Relaxed surfaces of SrNiO3 (C2/m)

Miller indices refer to the conventional cell with roughly a = 9.3 Å, b = 5.4 Å, c = 14.1 Å, beta = 103.7°. A slab's termination, or an adsorbate's site, needn't be the most stable one. Unless it was free, the lattice is the bulk crystal's, which may come from another functional.

A (100) slab (18 Ni, 54 O and 18 Sr atoms), relaxed in r2SCAN+rVV10+U:
90
Lattice="5.3531 0 0 0 14.0421 0 0 0 28.4663" pbc="T T F"
O 2.677 4.541 7.819
Sr 0 4.109 7.981
Sr 0 13.826 8.448
O 2.677 13.813 8.37
Sr 2.677 6.8 8.702
O 1.221 9.069 8.725
O 4.133 9.069 8.725
O 1.434 2.262 8.815
O 3.919 2.262 8.815
O 0 6.52 8.753
Ni 0 10.437 9.074
O 1.25 11.766 9.161
O 4.104 11.766 9.161
Ni 2.677 3.559 9.372
Ni 2.677 1.134 9.623
Ni 0 8.127 9.706
Ni 2.677 12.748 9.908
O 1.3 4.54 10.222
O 4.054 4.54 10.222
O 1.458 0.019 10.487
O 3.895 0.019 10.487
Ni 0 5.85 10.497
O 0 9.715 10.709
O 1.245 7.22 10.772
O 4.108 7.22 10.772
Sr 2.677 9.525 10.823
O 2.677 2.434 10.937
Sr 0 2.547 11.097
O 2.677 11.794 11.537
Sr 0 12.177 11.694
Sr 2.677 5.216 12.257
O 0 5.585 12.377
Sr 2.677 0.726 12.827
O 0 0.843 12.971
Sr 0 7.863 13.102
O 1.443 10.106 13.175
O 3.911 10.106 13.175
O 2.677 7.597 13.309
O 1.217 3.307 13.378
O 4.136 3.307 13.378
Ni 2.677 11.502 13.441
O 1.364 12.805 13.697
O 3.989 12.805 13.697
Ni 0 4.597 13.934
Ni 0 2.191 14.233
Ni 2.677 9.212 14.233
Ni 0 13.826 14.532
O 1.364 5.618 14.769
O 3.989 5.618 14.769
Ni 2.677 6.921 15.025
O 1.217 1.074 15.089
O 4.136 1.074 15.089
O 2.677 10.826 15.157
O 1.443 8.318 15.292
O 3.911 8.318 15.292
Sr 0 10.56 15.364
O 0 3.538 15.495
Sr 2.677 3.655 15.64
O 0 12.838 16.089
Sr 2.677 13.207 16.209
Sr 0 6.247 16.772
O 2.677 6.629 16.929
Sr 0 1.834 17.369
O 2.677 1.947 17.53
Sr 2.677 8.898 17.643
O 1.245 11.203 17.694
O 4.108 11.203 17.694
O 0 8.708 17.757
O 1.458 4.362 17.979
O 3.895 4.362 17.979
Ni 0 12.573 17.969
O 1.3 13.883 18.244
O 4.054 13.883 18.244
Ni 2.677 5.676 18.559
Ni 2.677 3.247 18.843
Ni 0 10.296 18.76
Ni 2.677 0.822 19.095
O 1.25 6.657 19.305
O 4.104 6.657 19.305
Ni 0 7.986 19.392
O 1.434 2.119 19.651
O 3.919 2.119 19.651
O 1.221 9.354 19.741
O 4.133 9.354 19.741
O 0 11.903 19.713
Sr 2.677 11.623 19.764
Sr 0 4.598 20.019
O 2.677 4.61 20.096
Sr 0 0.272 20.485
O 2.677 13.882 20.647

A (11-1) slab (18 Ni, 54 O and 18 Sr atoms), relaxed in r2SCAN+rVV10+U:
90
Lattice="5.3793 0 0 -0.1434 13.9763 0 0 0 28.7303" pbc="T T F"
O 2.784 10.318 7.847
Sr -0.012 9.93 8.017
O 2.479 5.602 8.528
Sr 5.151 5.647 8.597
O -0.07 12.363 8.833
Sr 2.596 12.567 8.82
O 4.029 0.828 8.886
O 1.074 1.041 8.862
O 3.915 8.001 8.9
O 1.419 8.173 8.938
Ni 5.142 2.278 9.26
O 3.69 3.402 9.304
Ni 2.735 9.387 9.434
O 0.856 3.713 9.52
Ni 2.592 6.988 9.75
Ni 5.195 13.94 9.829
Ni 2.453 4.58 10.089
O 4.257 10.242 10.222
O 1.56 10.624 10.187
O 3.748 5.81 10.626
O 1.306 5.99 10.647
Ni 0.021 11.649 10.559
Sr 2.566 1.427 10.942
O 5.225 1.525 10.876
O 4.059 12.877 10.899
O 1.141 13.138 10.851
O 2.691 8.311 11.043
Sr 0.029 8.358 11.215
O 2.416 3.694 11.765
Sr 5.163 4.002 11.917
Sr 2.772 10.986 12.327
O 0.224 11.291 12.407
Sr 2.539 6.591 12.956
O 5.259 6.609 13.125
Sr -0.074 13.587 13.206
O 1.413 1.815 13.341
O 3.858 2.032 13.315
O 2.658 13.393 13.395
O 1.246 8.982 13.488
O 4.182 9.154 13.491
Ni 2.539 3.304 13.639
O 0.973 4.296 14.041
O 3.673 4.725 13.975
Ni 0.091 10.37 14.01
Ni 2.716 0.998 14.365
Ni -0.046 7.986 14.365
Ni 5.197 5.602 14.721
O 4.315 11.676 14.689
O 1.615 11.247 14.755
Ni 2.749 12.668 15.091
O 1.106 6.818 15.239
O 4.042 6.99 15.242
O 2.63 2.579 15.335
O 4.018 0.18 15.389
O 1.431 13.94 15.416
Sr -0.018 2.385 15.524
O 0.029 9.363 15.605
Sr 2.749 9.381 15.774
O 5.064 4.681 16.323
Sr 2.516 4.986 16.403
Sr 0.125 11.97 16.813
O 2.872 12.278 16.966
Sr 5.259 7.614 17.515
O 2.597 7.661 17.687
Sr 2.866 0.568 17.789
O 1.229 3.095 17.832
O 0.207 0.471 17.854
O 4.147 2.834 17.879
O 3.982 9.982 18.084
O 1.54 10.162 18.105
Ni 5.267 4.323 18.171
O 3.728 5.348 18.543
O 1.031 5.73 18.508
Ni 2.835 11.392 18.641
Ni 0.093 2.032 18.901
Ni 2.696 8.984 18.98
O 4.432 12.259 19.21
Ni 2.553 6.585 19.297
O 1.598 12.57 19.427
Ni 0.146 13.694 19.47
O 1.403 1.167 19.845
O 3.869 7.799 19.792
O 1.373 7.971 19.83
O 4.358 0.955 19.869
Sr 2.692 3.405 19.91
O -0.021 3.609 19.897
Sr 0.137 10.325 20.134
O 2.809 10.37 20.202
Sr 5.3 6.042 20.713
O 2.504 5.654 20.883

A (201) slab (18 Ni, 54 O and 18 Sr atoms), relaxed in r2SCAN+rVV10+U with the first 35 atoms held:
90
Lattice="5.3531 0 0 2.6766 15.8023 0 0 0 27.3895" pbc="T T F"
O 1.216 3.879 11.628
O 4.137 3.879 11.628
Sr 5.353 9.387 11.731
O 2.677 9.765 11.756
Sr 2.677 12.158 11.789
O 5.353 11.97 12.06
Ni 5.353 13.779 12.5
O 5.353 15.588 12.939
O 5.353 1.99 13.243
Sr 2.677 15.4 13.21
Sr 2.677 2.369 13.269
O 1.46 7.877 13.371
O 3.893 7.877 13.371
Ni 2.677 9.272 13.532
Sr 5.353 5.264 13.626
O 2.677 5.404 13.693
O 4.117 13.225 13.762
O 6.589 13.225 13.762
Ni 5.353 11.806 13.9
O 4.036 10.497 14.043
O 6.67 10.497 14.043
Ni 2.677 7.053 14.515
O 1.317 3.61 14.987
O 4.036 3.61 14.987
Ni 5.353 2.301 15.13
O 1.236 0.882 15.267
O 4.117 0.882 15.267
O 2.677 8.703 15.336
Sr 5.353 8.843 15.403
Ni 2.677 4.834 15.498
O 1.46 6.23 15.659
O 3.893 6.23 15.659
Sr 2.677 11.738 15.761
O 5.353 12.116 15.787
Sr 5.353 14.509 15.819
O 5.353 7.255 7.664
Sr 2.677 7.026 7.998
O 2.677 9.694 7.955
Sr 5.353 9.557 8.151
Ni 2.677 11.527 8.418
O 2.677 13.254 8.631
O 5.353 15.627 9.193
O 1.26 5.496 9.362
O 4.093 5.496 9.362
Sr 5.353 13.139 9.386
Sr 2.677 15.634 9.444
Ni 5.353 6.882 9.472
O 5.353 3.014 9.648
Sr 2.677 3.006 9.709
O 3.983 10.975 9.682
O 6.723 10.975 9.682
Ni 2.677 9.561 9.838
O 4.009 8.193 9.872
O 6.697 8.193 9.872
Ni 5.353 4.684 10.458
O 1.365 1.268 10.932
O 3.988 1.268 10.932
Ni 5.353 15.753 11.065
O 4.107 14.328 11.215
O 6.599 14.328 11.215
O 5.353 6.337 11.303
Sr 2.677 6.553 11.407
Ni 5.353 2.478 11.463
O 2.677 14.314 16.008
Ni 5.353 0.323 16.533
O 5.353 2.129 16.974
Sr 5.353 4.67 17.218
O 2.677 4.233 17.271
Sr 2.677 1.747 17.427
O 4.124 10.241 17.391
O 6.582 10.241 17.391
O 5.353 7.757 17.622
Ni 5.353 11.646 17.603
Sr 2.677 7.588 17.71
O 3.898 15.474 17.735
O 6.809 15.474 17.735
Ni 2.677 14.08 17.782
O 3.919 12.776 18.065
O 6.787 12.776 18.065
Ni 5.353 9.418 18.529
O 1.268 5.859 19.015
O 4.085 5.859 19.015
Ni 2.677 4.736 19.057
Ni 5.353 7.166 19.29
Sr 2.677 10.968 19.355
O 5.353 11.032 19.367
O 1.979 3.103 19.555
O 3.375 3.103 19.555
O 4.14 8.516 19.576
O 6.566 8.516 19.576

A (20-1) slab (18 Ni, 54 O and 18 Sr atoms), relaxed in r2SCAN+rVV10+U with the first 36 atoms held:
90
Lattice="5.3531 0 0 2.6766 13.7184 0 0 0 29.3284" pbc="T T F"
Sr 2.677 2.592 11.903
Sr 2.677 7.054 11.991
O 5.353 2.883 12.146
O 1.216 0.407 12.343
O 4.137 0.407 12.343
Ni 2.677 10.413 12.276
Ni 2.677 12.786 12.785
O 3.893 11.448 13.226
O 6.814 11.448 13.226
Ni 5.353 1.441 13.293
O 2.677 8.971 13.423
Sr 5.353 4.8 13.578
O 2.677 4.488 13.687
Sr 5.353 9.262 13.666
O 1.359 2.132 14.426
O 3.994 2.132 14.426
O 1.44 6.884 14.41
O 3.913 6.884 14.41
O 2.677 13.638 14.418
Sr 5.353 13.712 14.555
Ni 2.677 3.275 15.08
Ni 2.677 5.694 15.106
Ni 2.677 8.113 15.132
Sr 2.677 11.395 15.657
O 1.44 4.504 15.802
O 3.913 4.504 15.802
O 3.994 9.257 15.785
O 6.713 9.257 15.785
O 5.353 11.469 15.794
Sr 5.353 2.126 16.546
O 2.677 6.9 16.525
Sr 5.353 6.588 16.634
O 2.677 2.417 16.789
Ni 5.353 9.947 16.919
O 4.137 13.659 16.986
O 6.569 13.659 16.986
O 3.863 0.499 7.922
Ni 5.96 12.539 8.294
O 7.489 11.858 8.402
O 5.444 9.589 8.789
O 4.972 10.929 8.791
Ni 2.754 1.435 8.967
O 5.392 4.901 9.006
Sr 2.703 4.791 9.063
Sr 2.75 9.586 9.091
O 4.723 13.486 9.144
O 1.407 2.582 9.67
O 3.938 2.663 9.76
O 4.144 7.357 9.769
O 6.632 7.377 9.761
Sr 5.336 0.524 9.942
Ni 5.382 3.679 10.395
Ni 5.394 6.141 10.399
Ni 5.385 8.559 10.484
O 1.286 4.93 11.114
O 4.165 4.932 11.105
O 6.688 9.739 11.147
O 4.057 9.706 11.195
O 2.668 11.944 11.153
Sr 5.31 11.861 11.163
O 5.385 7.308 11.879
Ni 5.348 12.317 17.417
Ni 2.68 1.025 17.899
O 4.132 10.992 17.903
O 6.589 10.97 17.856
Sr 2.706 8.718 18.145
Sr 2.67 4.343 18.212
O 5.331 8.574 18.151
O 5.319 4.135 18.292
O 1.336 1.73 18.981
O 3.987 1.758 19.006
O 1.248 6.39 19.041
O 5.589 13.214 19.126
O 4.125 6.516 19.165
Sr 2.696 13.399 19.424
Ni 5.335 2.843 19.717
Ni 5.364 5.234 19.786
Ni 5.416 7.652 19.879
Sr 5.501 10.736 20.122
O 1.25 4.03 20.422
O 1.679 8.507 20.39
O 4.946 13.139 20.393
O 4.094 4.05 20.454
O 4.309 8.734 20.907
Ni 2.804 9.7 21.032
O 2.325 11.342 20.963
O 5.323 1.676 21.126
Sr 2.642 1.963 21.062
Sr 2.713 6.353 21.153
O 5.441 6.403 21.229

A (101) slab (36 Ni, 108 O and 36 Sr atoms), relaxed in r2SCAN+rVV10+U with the first 74 atoms held:
180
Lattice="10.7063 0 0 0 18.5955 0 0 0 25.909" pbc="T T F"
Ni 2.677 17.797 11.125
Ni 8.03 17.797 11.125
O 1.44 6.813 11.213
O 3.913 6.813 11.213
O 6.793 6.813 11.213
O 9.266 6.813 11.213
O 1.46 16.4 11.27
O 3.893 16.4 11.27
O 6.814 16.4 11.27
O 9.246 16.4 11.27
O 1.317 0.508 11.359
O 4.036 0.508 11.359
O 6.67 0.508 11.359
O 9.389 0.508 11.359
Sr 0 13.905 12.086
Sr 5.353 13.905 12.086
O 2.677 14.056 12.121
O 8.03 14.056 12.121
Sr 0 4.81 12.223
Sr 5.353 4.81 12.223
O 0 10.626 12.421
O 5.353 10.626 12.421
Sr 2.677 11.001 12.364
Sr 8.03 11.001 12.364
O 2.677 4.685 12.529
O 8.03 4.685 12.529
Ni 2.677 6.546 12.566
Ni 8.03 6.546 12.566
O 2.677 8.408 12.602
O 8.03 8.408 12.602
Ni 2.677 15.844 12.566
Ni 8.03 15.844 12.566
O 0 2.467 12.71
O 5.353 2.467 12.71
Sr 2.677 2.092 12.767
Sr 8.03 2.092 12.767
Sr 0 8.283 12.908
Sr 5.353 8.283 12.908
O 2.677 17.632 13.01
O 8.03 17.632 13.01
Sr 0 17.783 13.045
Sr 5.353 17.783 13.045
O 1.317 12.584 13.772
O 4.036 12.584 13.772
O 6.67 12.584 13.772
O 9.389 12.584 13.772
O 1.44 6.279 13.918
O 3.913 6.279 13.918
O 6.793 6.279 13.918
O 9.266 6.279 13.918
O 1.46 15.288 13.861
O 3.893 15.288 13.861
O 6.814 15.288 13.861
O 9.246 15.288 13.861
Ni 2.677 13.891 14.006
Ni 8.03 13.891 14.006
Ni 0 11.338 14.196
Ni 5.353 11.338 14.196
Ni 2.677 4.924 14.36
Ni 8.03 4.924 14.36
Ni 0 2.371 14.55
Ni 5.353 2.371 14.55
O 1.236 9.982 14.638
O 4.117 9.982 14.638
O 6.589 9.982 14.638
O 9.47 9.982 14.638
O 1.216 0.973 14.695
O 4.137 0.973 14.695
O 6.569 0.973 14.695
O 9.49 0.973 14.695
O 1.359 3.677 14.784
O 3.994 3.677 14.784
O 6.713 3.677 14.784
O 9.347 3.677 14.784
O 0.709 16.169 7.307
O 9.98 16.165 7.314
Ni 10.704 14.515 7.668
O 1.29 13.214 7.937
O 9.412 13.214 7.939
O 1.475 3.504 8.024
O 9.231 3.504 8.029
O 5.355 11.053 8.633
O 0 10.885 8.711
Sr 2.614 10.761 8.754
Sr 8.092 10.759 8.755
O 5.349 5.113 8.938
O 5.349 1.499 9.049
Ni 0.001 3.419 9.047
O 2.679 7.665 8.951
O 8.026 7.665 8.951
O 0.002 1.405 9.119
Sr 2.56 1.534 9.068
Sr 8.148 1.533 9.069
Ni 5.351 3.401 9.108
Ni 5.357 12.814 9.132
Sr 5.36 7.634 9.231
Sr 10.698 7.633 9.201
Ni -0.001 12.666 9.152
O 5.359 14.581 9.308
O 2.717 17.658 9.288
O 7.989 17.655 9.292
O 0.001 5.207 9.386
Sr 0.007 17.451 9.43
Sr 2.547 5.159 9.547
Sr 8.158 5.152 9.576
O -0.001 14.555 9.562
Sr 2.662 14.748 9.644
Sr 8.046 14.77 9.625
Sr 5.347 17.493 9.564
O 1.341 9.403 10.338
O 9.365 9.407 10.342
O 4.004 9.465 10.313
O 6.702 9.467 10.316
O 4.068 3.129 10.415
O 6.631 3.124 10.41
O 4.064 12.229 10.353
O 6.645 12.226 10.357
O 1.235 3.073 10.533
O 9.477 3.07 10.531
Ni 5.353 10.807 10.524
O 1.227 12.113 10.456
O 9.48 12.112 10.458
Ni 0 10.72 10.59
Ni 2.681 8.165 10.734
Ni 8.025 8.165 10.74
Ni 0.002 1.764 10.929
Ni 5.351 1.779 10.906
Sr 2.678 8.059 15.389
Sr 8.042 17.391 15.445
Sr 2.671 17.096 15.549
O 5.397 17.228 15.482
O 10.641 17.219 15.538
Sr 8.035 7.889 15.567
Sr 0.081 14.163 15.658
Sr 5.31 14.152 15.686
O 5.378 7.819 15.887
O 10.689 7.813 15.889
O 2.653 13.742 15.869
O 8.038 13.776 15.907
Ni 5.361 0.435 16.016
Ni 10.7 0.444 16.024
Sr 5.367 5.297 16.039
Ni 0.009 9.705 15.994
Ni 5.346 9.704 15.995
O 5.364 11.577 16.045
O 10.695 11.578 16.04
Sr 10.705 5.256 16.078
O 8.034 5.434 16.168
O 2.717 5.707 16.204
Sr 8.028 11.284 16.316
O 5.355 2.232 16.431
O 10.701 2.241 16.432
Sr 8.041 2.305 16.439
Sr 2.648 2.126 16.532
Sr 2.683 11.396 16.549
O 1.289 15.701 17.071
O 4.06 15.681 17.083
Ni 8.153 15.072 17.171
O 1.241 18.433 17.203
O 4.158 18.379 17.223
O 6.583 18.384 17.229
O 1.297 9.379 17.28
O 4.061 9.369 17.286
Ni 0.033 17.039 17.347
Ni 5.361 16.985 17.255
O 9.499 18.443 17.27
O 6.541 9.334 17.361
O 9.522 9.327 17.359
O 6.523 15.569 17.451
Ni 2.667 14.621 17.596
Ni 0.109 8.051 17.703
Ni 5.26 8.051 17.713
O 9.569 15.756 17.827
Ni 2.697 6.112 17.968
O 0.959 6.596 18.181
O 4.451 6.578 18.205
O 1.965 13.099 18.376
O 3.369 13.117 18.392
O 1.928 3.745 18.519
O 2.89 4.56 18.831
